Relaxed surfaces of Ge2As2Te5 (P-3m1)

Miller indices refer to the conventional cell with roughly a = 4.1 Å, c = 17.0 Å. A slab's termination, or an adsorbate's site, needn't be the most stable one. Unless it was free, the lattice is the bulk crystal's, which may come from another functional.

A (0001) slab (2 As, 2 Ge and 5 Te atoms), relaxed in r2SCAN+D4:
9
Lattice="4.1179 0 0 -2.059 3.5662 0 0 0 27.9947" pbc="T T F"
Te 2.059 1.189 7.133
As 0 0 8.653
Te 0 2.377 10.529
Ge 2.059 1.189 12.222
Te 0 0 13.997
Ge 0 2.377 15.773
Te 2.059 1.189 17.466
As 0 0 19.341
Te 0 2.377 20.862
